Relaxed structures from a DFT study of P on O's site in SiO2 (P3221)

They can include metastable forms, forms that only their symmetry keeps from distorting, and reference structures, such as a clean host or a free molecule. Many lattices were held, and may come from another functional. Learned potentials proposed many of the starting structures, and made any amorphous part.

A supercell with the defect (47 O, 1 P and 24 Si atoms, net moment 1 μB), relaxed in r2SCAN:
72
Lattice="0 -8.5203 -5.416 0 8.5203 -5.416 9.8384 0 -5.416" pbc="T T T"
O 8.192 0.545 -13.827
O 6.335 -1.194 -13.244
O 8.858 2.997 -13.213
Si 9.777 -4.23 -12.734
Si 7.26 -0.021 -12.632
Si 9.738 4.227 -12.644
O 8.946 -2.928 -12.266
O 6.314 1.131 -12.021
O 8.789 5.344 -11.969
O 5.725 3.642 -11.576
O 3.191 -0.579 -11.539
O 8.228 -0.558 -11.448
Si 8.865 -1.961 -10.961
Si 3.766 -1.938 -10.904
Si 6.228 2.273 -10.879
Si 8.702 6.499 -10.842
O 5.199 -1.608 -10.237
O 2.749 2.531 -10.176
O 7.675 2.524 -10.214
O 7.682 -6.077 -10.147
O 2.789 -2.465 -9.744
O 0.317 1.737 -9.706
O 5.212 1.794 -9.716
O 7.722 5.994 -9.666
P 7.853 -3.182 -9.485
Si 1.349 -2.272 -9.07
Si 8.72 -6.579 -9.013
Si 6.001 -2.207 -8.965
Si 3.768 2.01 -9.032
Si 8.675 2.023 -9.047
Si 6.272 6.224 -9.013
O 0.936 -3.723 -8.484
O 3.268 0.615 -8.392
O 8.119 0.67 -8.363
O 5.763 4.828 -8.381
O 5.17 -3.446 -8.343
O 1.424 -1.182 -7.876
O 8.783 3.166 -7.906
O 6.191 -1.061 -7.842
O 3.859 3.11 -7.848
O 3.7 -5.505 -7.745
Si 2.358 -0.039 -7.223
Si 7.196 0.024 -7.203
Si 4.802 4.254 -7.214
Si 4.563 -4.29 -7.123
O 1.365 -7.287 -6.638
O 1.421 1.093 -6.557
O 3.891 5.441 -6.62
O 6.262 1.14 -6.514
O 3.626 -3.297 -6.273
O 3.312 -0.68 -6.085
O 8.153 -0.661 -6.096
O 0.866 3.636 -6.079
O 0.755 -4.823 -6.05
O 5.709 3.646 -6.014
Si 1.303 -6.214 -5.434
Si 1.328 2.241 -5.422
Si 6.208 2.258 -5.354
Si 3.769 -2.013 -5.302
O 0.494 -1.716 -4.88
O 5.281 -1.802 -4.778
O 2.778 2.512 -4.77
O 0.313 6.772 -4.777
O 0.29 1.752 -4.279
O 5.215 1.808 -4.161
O 2.86 -2.333 -4.009
Si 1.32 -2.208 -3.57
Si 3.721 1.983 -3.577
O 3.164 0.564 -3.053
O 0.822 -3.625 -2.971
O 1.207 -1.089 -2.405
Si 2.229 0.03 -1.846

A supercell with the defect (47 O, 1 P and 24 Si atoms, net moment 1 μB), relaxed in HSE06:
72
Lattice="0 -8.5203 -5.416 0 8.5203 -5.416 9.8384 0 -5.416" pbc="T T T"
O 8.193 0.556 -13.813
O 6.333 -1.18 -13.257
O 8.87 3.002 -13.218
Si 9.782 -4.232 -12.733
Si 7.259 -0.021 -12.632
Si 9.745 4.23 -12.647
O 8.947 -2.942 -12.252
O 6.319 1.127 -12.013
O 8.797 5.331 -11.955
O 5.725 3.633 -11.58
O 3.198 -0.596 -11.548
O 8.214 -0.577 -11.452
Si 8.857 -1.969 -10.958
Si 3.768 -1.948 -10.902
Si 6.22 2.269 -10.878
Si 8.702 6.493 -10.843
O 5.193 -1.614 -10.231
O 2.728 2.532 -10.155
O 7.655 2.524 -10.199
O 7.667 -6.065 -10.125
O 2.781 -2.466 -9.75
O 0.297 1.73 -9.721
O 5.191 1.791 -9.732
O 7.71 6.003 -9.675
P 7.853 -3.183 -9.472
Si 1.348 -2.268 -9.069
Si 8.714 -6.575 -9.009
Si 6.003 -2.199 -8.962
Si 3.762 2.014 -9.03
Si 8.671 2.03 -9.05
Si 6.266 6.232 -9.015
O 0.941 -3.712 -8.472
O 3.272 0.625 -8.38
O 8.132 0.679 -8.358
O 5.768 4.842 -8.373
O 5.182 -3.433 -8.328
O 1.428 -1.172 -7.888
O 6.202 -1.047 -7.855
O 3.873 3.116 -7.856
O 8.792 3.173 -7.916
O 3.715 -5.497 -7.758
Si 2.361 -0.04 -7.223
Si 7.211 0.024 -7.206
Si 4.813 4.253 -7.215
Si 4.57 -4.289 -7.123
O 1.381 -7.296 -6.627
O 3.901 5.429 -6.61
O 1.428 1.086 -6.55
O 6.286 1.135 -6.504
O 3.633 -3.307 -6.267
O 0.755 -4.837 -6.057
O 3.31 -0.695 -6.095
O 8.165 -0.674 -6.112
O 0.882 3.629 -6.098
O 5.719 3.636 -6.025
Si 1.296 -6.222 -5.432
Si 1.326 2.24 -5.427
Si 6.209 2.254 -5.355
Si 3.763 -2.02 -5.304
O 0.478 -1.709 -4.874
O 5.267 -1.803 -4.773
O 2.764 2.509 -4.76
O 0.305 6.766 -4.768
O 0.274 1.762 -4.299
O 5.201 1.803 -4.18
O 2.846 -2.333 -4.021
Si 1.313 -2.198 -3.573
Si 3.72 1.986 -3.58
O 0.816 -3.609 -2.97
O 3.173 0.571 -3.043
O 1.215 -1.078 -2.413
Si 2.241 0.027 -1.844

A supercell with the defect (47 O, 1 P and 24 Si atoms, net moment 1 μB), relaxed in PBEsol:
72
Lattice="0 -8.5203 -5.416 0 8.5203 -5.416 9.8384 0 -5.416" pbc="T T T"
O 8.187 0.523 -13.839
O 6.311 -1.203 -13.231
O 8.838 2.982 -13.191
Si 9.766 -4.231 -12.73
Si 9.722 4.235 -12.65
Si 7.25 -0.024 -12.628
O 8.925 -2.919 -12.276
O 6.297 1.144 -12.036
O 8.763 5.368 -11.995
O 5.716 3.663 -11.552
O 3.202 -0.557 -11.518
O 8.214 -0.549 -11.425
Si 8.862 -1.962 -10.949
Si 3.78 -1.932 -10.895
Si 6.229 2.279 -10.875
Si 8.705 6.512 -10.842
O 5.237 -1.613 -10.254
O 7.698 -6.061 -10.16
O 2.768 2.548 -10.189
O 7.692 2.538 -10.229
O 2.815 -2.463 -9.713
O 0.336 1.726 -9.688
O 5.23 1.78 -9.695
O 7.737 5.988 -9.652
P 7.898 -3.217 -9.458
Si 1.352 -2.276 -9.064
Si 8.722 -6.587 -9.011
Si 6.032 -2.233 -8.973
Si 3.771 2.004 -9.029
Si 8.676 2.017 -9.047
Si 6.269 6.222 -9.017
O 0.932 -3.741 -8.494
O 5.189 -3.49 -8.379
O 3.259 0.595 -8.413
O 8.113 0.646 -8.386
O 5.751 4.813 -8.404
O 1.397 -1.188 -7.856
O 8.764 3.152 -7.885
O 6.184 -1.092 -7.823
O 3.843 3.095 -7.825
O 3.685 -5.52 -7.729
Si 2.341 -0.03 -7.224
Si 7.188 0.02 -7.206
Si 4.794 4.257 -7.214
Si 4.56 -4.291 -7.13
O 1.353 -7.279 -6.65
O 1.398 1.121 -6.583
O 3.869 5.449 -6.63
O 6.245 1.154 -6.535
O 3.612 -3.266 -6.314
O 3.302 -0.644 -6.066
O 8.154 -0.629 -6.074
O 0.85 3.669 -6.058
O 0.75 -4.805 -6.031
O 5.716 3.673 -6.002
Si 1.307 -6.209 -5.432
Si 1.326 2.258 -5.423
Si 6.211 2.266 -5.358
Si 3.769 -1.999 -5.31
O 0.51 -1.7 -4.891
O 5.295 -1.786 -4.801
O 2.792 2.527 -4.786
O 0.334 6.777 -4.795
O 0.307 1.745 -4.263
O 5.229 1.8 -4.151
O 2.878 -2.347 -4.002
Si 1.326 -2.214 -3.572
Si 3.722 1.979 -3.579
O 3.163 0.544 -3.07
O 0.828 -3.648 -2.988
O 1.201 -1.106 -2.386
Si 2.23 0.027 -1.842

A supercell with the defect (47 O, 1 P and 24 Si atoms, net moment 1 μB), relaxed in RPBE:
72
Lattice="0 -8.5203 -5.416 0 8.5203 -5.416 9.8384 0 -5.416" pbc="T T T"
O 8.183 0.506 -13.849
O 6.291 -1.207 -13.22
O 8.831 2.971 -13.182
Si 9.748 -4.235 -12.723
Si 7.237 -0.022 -12.628
Si 9.72 4.232 -12.647
O 8.898 -2.918 -12.277
O 6.279 1.156 -12.047
O 8.752 5.372 -12.001
O 3.193 -0.539 -11.497
O 5.725 3.689 -11.543
O 8.21 -0.53 -11.416
Si 8.862 -1.951 -10.949
Si 3.777 -1.925 -10.89
Si 6.235 2.291 -10.876
Si 8.706 6.518 -10.841
O 5.244 -1.596 -10.26
O 7.721 -6.065 -10.18
O 7.71 2.545 -10.242
O 2.78 2.558 -10.201
O 2.822 -2.475 -9.7
O 0.355 1.705 -9.672
O 5.246 1.785 -9.682
O 7.747 5.983 -9.642
P 7.902 -3.198 -9.455
Si 1.351 -2.282 -9.06
Si 8.728 -6.598 -9.011
Si 6.029 -2.232 -8.974
Si 3.773 2.005 -9.03
Si 8.679 2.006 -9.047
Si 6.269 6.218 -9.016
O 0.92 -3.752 -8.493
O 5.198 -3.517 -8.408
O 3.26 0.583 -8.428
O 8.109 0.62 -8.408
O 5.748 4.799 -8.412
O 8.742 3.137 -7.869
O 1.387 -1.193 -7.845
O 6.164 -1.104 -7.801
O 3.825 3.091 -7.812
O 3.686 -5.532 -7.72
Si 2.337 -0.025 -7.226
Si 7.18 0.018 -7.209
Si 4.786 4.258 -7.21
Si 4.563 -4.289 -7.139
O 1.334 -7.273 -6.663
O 1.385 1.134 -6.595
O 6.233 1.167 -6.557
O 3.856 5.459 -6.636
O 3.606 -3.245 -6.345
O 3.306 -0.617 -6.055
O 8.155 -0.612 -6.064
O 0.738 -4.797 -6.014
O 0.852 3.684 -6.04
O 5.716 3.688 -5.99
Si 1.307 -6.209 -5.431
Si 1.333 2.264 -5.419
Si 6.22 2.27 -5.362
Si 3.775 -1.989 -5.319
O 0.52 -1.692 -4.898
O 5.307 -1.777 -4.812
O 2.811 2.529 -4.794
O 0.344 6.787 -4.803
O 0.323 1.736 -4.247
O 5.251 1.785 -4.143
O 2.889 -2.364 -4.006
Si 1.332 -2.224 -3.575
Si 3.735 1.968 -3.579
O 3.171 0.528 -3.073
O 0.84 -3.668 -2.993
O 1.197 -1.117 -2.381
Si 2.224 0.028 -1.841
